Relaxed structures: Cmcm LaRh(010) on I4/mmm La2BiO2(101)

9 cells of LaRh(010) on 5 of La2BiO2(101), with [301] along [1-5-1]; the film is strained by +2.5% and −0.5% in the plane and −1.5% along its normal. The learned potential PET-MAD placed the film on the substrate, for up to three pairs of terminations. DFT then relaxed up to 6 Å on each side of the interface, with the rest of the substrate held and the rest of the film rigid, and the same atoms of each slab alone.

The interface (15 Bi, 66 La, 30 O and 36 Rh atoms), relaxed in r2SCAN+rVV10:
147
Lattice="-10.1445 -7.3502 0 10.1445 -7.3502 0 0 0 34.56" pbc="T T F"
O -6.088 -7.838 6.693
O -2.03 -7.838 6.693
O 2.028 -7.838 6.693
O 6.086 -7.838 6.693
O -0.001 -0.488 6.693
La -8.117 -6.81 7.111
La -4.06 -6.81 7.111
La -0.002 -6.81 7.111
La 4.056 -6.81 7.111
La 8.114 -6.81 7.111
La -6.088 -9.57 8.374
La -2.03 -9.57 8.374
La 2.028 -9.57 8.374
La 6.085 -9.57 8.374
La -0.001 -2.219 8.374
O -8.118 -8.414 8.651
O -4.06 -8.414 8.651
O -0.002 -8.414 8.651
O 4.055 -8.414 8.651
O 8.113 -8.414 8.651
Bi -0.002 -12.284 9.22
Bi -6.089 -4.934 9.22
Bi -2.031 -4.934 9.22
Bi 2.027 -4.934 9.22
Bi 6.084 -4.934 9.22
O -6.087 -8.978 10.593
O -2.029 -8.978 10.593
O 2.029 -8.978 10.593
O 6.086 -8.978 10.593
O 0 -1.628 10.593
La -8.117 -7.819 11.023
La -4.059 -7.819 11.023
La -0.001 -7.819 11.023
La 4.057 -7.819 11.023
La 8.114 -7.819 11.023
La -2.022 -10.915 12.09
La 2.057 -10.905 12.078
La 4.052 -3.516 12.107
La -4.093 -3.452 12.162
La -0.004 -3.403 12.216
O -4.038 -9.713 12.476
O 0.016 -9.73 12.465
O 4.03 -9.649 12.536
O -2.065 -2.271 12.537
O 2.037 -2.292 12.503
Bi -0.107 -13.591 13.438
Bi -5.918 -6.298 13.458
Bi 5.775 -6.264 13.521
Bi 1.958 -6.255 13.567
Bi -1.697 -6.209 13.574
O 4.027 -3.012 14.44
O -2.008 -10.46 14.477
O 2.105 -10.459 14.456
O 6.013 -10.206 14.474
O -0.012 -2.709 14.507
La -4.052 -9.359 14.839
La 0.062 -9.389 14.808
La 8.013 -8.874 14.831
La 2.126 -1.65 14.802
La 3.999 -9.186 14.923
La 2.093 -12.362 15.85
La -4.044 -4.694 15.939
La 3.885 -4.739 16.046
La -1.995 -12.133 16.106
La -0.092 -4.176 16.234
O -4.122 -11.11 16.536
O 0.149 -11.093 16.536
Bi -1.802 -7.219 16.549
O -2.175 -3.151 16.503
O 4.017 -11.28 16.646
O 2.069 -3.293 16.569
Bi 1.264 -7.342 17.23
Bi 5.998 -7.241 17.312
Bi -5.336 -7.733 17.363
Bi -9.826 -7.541 17.373
Rh -2.617 -5.552 18.523
La 2.404 -2.226 18.828
La 0.656 -10.668 18.908
La -2.738 -2.519 18.867
La -4.422 -11.306 19.045
La -6.026 -5.097 19.083
Rh 1.506 -13.345 19.502
La 3.538 -7.645 19.475
La -2.48 -8.12 19.582
La 8.647 -6.395 19.634
La -0.088 -5.23 19.582
Rh -0.327 -1.926 19.664
Rh 3.098 -4.638 19.82
Rh -1.93 -10.954 19.956
Rh 0.525 -7.881 19.956
Rh -5.231 -8.403 20.051
Rh 6.1 -7.011 20.142
Rh 4.456 -10.425 20.831
Rh -3.525 -4.657 20.868
Rh -7.03 -7.157 21.5
Rh 1.167 -3.315 21.7
Rh -0.06 -12.214 21.809
Rh 2.198 -8.986 21.862
Rh 8.016 -8.157 21.893
Rh -1.265 -6.47 21.875
Rh 4.519 -5.669 21.938
Rh -3.51 -9.699 21.95
La -9.502 -7.762 22.309
La 3.88 -2.845 22.324
La 2.633 -11.804 22.369
La -4.135 -6.806 22.433
La -1.649 -3.56 22.423
La -0.571 -9.399 22.472
La 1.736 -6.135 22.471
La -2.888 -12.545 22.57
La 5.163 -8.504 22.554
La -0.026 -12.198 24.961
La -3.408 -9.748 24.961
La 2.228 -8.931 24.961
La 7.864 -8.115 24.961
La -6.789 -7.298 24.961
La -1.153 -6.481 24.961
La 4.482 -5.665 24.961
La -4.535 -4.031 24.961
La 1.101 -3.215 24.961
Rh -2.834 -12.603 25.476
Rh 2.801 -11.786 25.476
Rh -6.216 -10.153 25.476
Rh -0.58 -9.336 25.476
Rh 5.056 -8.519 25.476
Rh -9.597 -7.703 25.476
Rh -3.962 -6.886 25.476
Rh 1.674 -6.069 25.476
Rh -1.707 -3.619 25.476
Rh -1.153 -13.838 27.436
Rh -4.535 -11.388 27.436
Rh 1.101 -10.571 27.436
Rh 6.737 -9.754 27.436
Rh -7.916 -8.938 27.436
Rh -2.281 -8.121 27.436
Rh 3.355 -7.304 27.436
Rh -5.662 -5.671 27.436
Rh -0.026 -4.854 27.436
La 1.666 -13.431 28.014
La -1.716 -10.981 28.014
La 3.92 -10.165 28.014
La -5.097 -8.531 28.014
La 0.539 -7.714 28.014
La 6.174 -6.898 28.014
La -2.843 -5.264 28.014
La 2.793 -4.448 28.014
La -0.589 -1.998 28.014

The strained slab of Cmcm LaRh(010) alone (36 La and 36 Rh atoms), relaxed in r2SCAN+rVV10:
72
Lattice="-10.1445 -7.3502 0 10.1445 -7.3502 0 0 0 21.6" pbc="T T F"
La 1.099 -10.601 6.37
La 6.735 -9.784 6.37
La -2.282 -8.151 6.37
La 3.353 -7.334 6.37
La 8.989 -6.518 6.37
La -5.664 -5.701 6.37
La -0.028 -4.884 6.37
La 5.608 -4.067 6.37
La 2.226 -1.617 6.37
Rh 1.663 -13.456 7.021
Rh -1.718 -11.006 7.021
Rh 3.918 -10.19 7.021
Rh -5.099 -8.556 7.021
Rh 0.536 -7.74 7.021
Rh 6.172 -6.923 7.021
Rh -2.845 -5.29 7.021
Rh 2.791 -4.473 7.021
Rh -0.591 -2.023 7.021
Rh -0.027 -12.23 8.906
Rh -3.408 -9.78 8.906
Rh 2.228 -8.964 8.906
Rh 7.864 -8.147 8.906
Rh -6.79 -7.33 8.906
Rh -1.154 -6.514 8.906
Rh 4.482 -5.697 8.906
Rh -4.535 -4.064 8.906
Rh 1.101 -3.247 8.906
La 2.792 -11.822 9.52
La -0.589 -9.372 9.52
La 5.046 -8.555 9.52
La -3.971 -6.922 9.52
La 1.665 -6.105 9.52
La 7.301 -5.289 9.52
La -1.717 -3.655 9.52
La 3.919 -2.839 9.52
La 0.538 -0.389 9.52
La -0.028 -12.232 12.013
La -3.41 -9.782 12.013
La 2.226 -8.965 12.013
La 7.862 -8.149 12.013
La -6.791 -7.332 12.013
La -1.155 -6.515 12.013
La 4.481 -5.699 12.013
La -4.537 -4.065 12.013
La 1.099 -3.248 12.013
Rh -2.836 -12.637 12.529
Rh 2.799 -11.82 12.529
Rh -6.218 -10.187 12.529
Rh -0.582 -9.37 12.529
Rh 5.054 -8.553 12.529
Rh -9.599 -7.737 12.529
Rh -3.964 -6.92 12.529
Rh 1.672 -6.103 12.529
Rh -1.709 -3.653 12.529
Rh 1.099 -10.605 14.489
Rh 6.735 -9.788 14.489
Rh -2.282 -8.155 14.489
Rh 3.353 -7.338 14.489
Rh 8.989 -6.521 14.489
Rh -5.664 -5.705 14.489
Rh -0.028 -4.888 14.489
Rh 5.608 -4.071 14.489
Rh 2.226 -1.621 14.489
La 1.664 -13.465 15.067
La -1.717 -11.015 15.067
La 3.918 -10.198 15.067
La -5.099 -8.565 15.067
La 0.537 -7.748 15.067
La 6.173 -6.931 15.067
La -2.845 -5.298 15.067
La 2.791 -4.481 15.067
La -0.59 -2.031 15.067

The interface (15 Bi, 66 La, 30 O and 36 Rh atoms), relaxed in r2SCAN+rVV10:
147
Lattice="-10.1445 -7.3502 0 10.1445 -7.3502 0 0 0 33.6" pbc="T T F"
Bi -4.062 -11.684 6.504
Bi -0.004 -11.684 6.504
Bi 4.054 -11.684 6.504
Bi -2.033 -4.334 6.504
Bi 2.025 -4.334 6.504
O -6.085 -8.105 6.623
O -2.028 -8.105 6.623
O 2.03 -8.105 6.623
O 6.088 -8.105 6.623
O 0.001 -0.755 6.623
La -8.114 -7.08 6.806
La -4.057 -7.08 6.806
La 0.001 -7.08 6.806
La 4.059 -7.08 6.806
La 8.117 -7.08 6.806
La -6.087 -9.683 8.302
La -2.029 -9.683 8.302
La 2.029 -9.683 8.302
La 6.087 -9.683 8.302
La 0 -2.332 8.302
O -8.115 -8.489 8.659
O -4.057 -8.489 8.659
O 0.001 -8.489 8.659
O 4.059 -8.489 8.659
O 8.116 -8.489 8.659
Bi 0.001 -12.476 9.414
Bi -6.086 -5.125 9.414
Bi -2.028 -5.125 9.414
Bi 2.03 -5.125 9.414
Bi 6.088 -5.125 9.414
O -6.085 -9.055 10.642
O -2.027 -9.055 10.642
O 2.03 -9.055 10.642
O 6.088 -9.055 10.642
O 0.001 -1.705 10.642
La -8.116 -7.897 10.915
La -4.058 -7.897 10.915
La 0 -7.897 10.915
La 4.058 -7.897 10.915
La 8.116 -7.897 10.915
La 4.041 -3.534 12.037
La 2.04 -10.854 12.104
La -2.048 -10.822 12.148
La -4.045 -3.506 12.147
La -0.005 -3.547 12.07
O -4.096 -9.715 12.507
O -0.009 -9.715 12.511
O 2.012 -2.373 12.517
O 4.086 -9.714 12.588
O -2.008 -2.401 12.589
Bi 2.267 -6.384 13.509
Bi -2.114 -6.299 13.536
Bi -6.426 -6.33 13.6
Bi 6.575 -6.359 13.733
Bi -0.26 -13.694 13.762
O 1.993 -10.214 14.448
O 4 -2.959 14.396
O -2.094 -9.998 14.507
O 0.123 -3.042 14.494
La 0.007 -8.881 14.643
O -4.047 -2.937 14.623
La -4.201 -8.913 14.659
La 2.062 -1.849 14.727
La 4.023 -9.234 14.855
La -1.93 -1.941 14.878
La 4.281 -4.855 15.737
La 0.152 -4.984 15.777
La 1.788 -11.982 15.917
La -4.045 -4.78 15.992
La -2.125 -11.473 16.188
O -4.265 -10.556 16.346
O 3.95 -11.188 16.406
O -0.007 -10.423 16.393
O -1.865 -3.829 16.354
O 2.245 -4.301 16.69
Rh 1.687 -3.14 18.518
La -5.147 -10.163 18.587
La 0.263 -9.636 18.622
La -8.654 -7.859 18.586
La 2.505 -6.107 18.612
La -1.181 -3.698 18.649
La 3.768 -11.755 18.788
La 5.792 -8.567 18.754
La -2.872 -7.219 18.771
La -1.95 -13.091 19.046
Rh -5.576 -7.444 19.002
Rh -0.213 -6.58 18.982
Rh 5.204 -5.721 19.038
Rh 1.061 -12.548 19.128
Rh 3.194 -8.896 19.282
Rh 8.634 -8.313 19.313
Rh -2.314 -10.172 19.356
Rh -3.777 -4.319 19.353
Rh 0.418 -2.154 21.014
Rh 1.385 -7.825 21.148
Rh -7.459 -6.368 21.137
Rh 3.621 -4.532 21.08
Rh -4.1 -8.702 21.206
Rh -1.898 -5.486 21.198
Rh -0.639 -11.282 21.293
Rh 4.811 -10.229 21.319
Rh 6.976 -7.048 21.295
La -6.995 -9.122 21.668
La 0.861 -4.956 21.661
La -0.124 -14.076 21.835
La -3.673 -11.527 21.798
La 2.002 -10.744 21.795
La -1.282 -8.3 21.809
La 4.181 -7.374 21.791
La -4.749 -5.886 21.777
La -2.522 -2.584 21.819
La -0.8 -11.15 24.299
La 4.835 -10.333 24.299
La -4.182 -8.7 24.299
La 1.454 -7.883 24.299
La 7.09 -7.066 24.299
La -7.563 -6.25 24.299
La -1.928 -5.433 24.299
La 3.708 -4.616 24.299
La 0.327 -2.166 24.299
Rh -0.227 -14.004 24.814
Rh -3.609 -11.554 24.814
Rh 2.027 -10.738 24.814
Rh -6.99 -9.104 24.814
Rh -1.354 -8.288 24.814
Rh 4.281 -7.471 24.814
Rh -4.736 -5.838 24.814
Rh 0.9 -5.021 24.814
Rh -2.482 -2.571 24.814
Rh -1.928 -12.789 26.774
Rh 3.708 -11.973 26.774
Rh -5.309 -10.339 26.774
Rh 0.327 -9.522 26.774
Rh 5.963 -8.706 26.774
Rh -8.691 -7.889 26.774
Rh -3.055 -7.072 26.774
Rh 2.581 -6.256 26.774
Rh -0.8 -3.806 26.774
La 0.892 -12.383 27.352
La -2.49 -9.933 27.352
La 3.146 -9.116 27.352
La 8.782 -8.299 27.352
La -5.871 -7.483 27.352
La -0.235 -6.666 27.352
La 5.4 -5.849 27.352
La -3.617 -4.216 27.352
La 2.019 -3.399 27.352
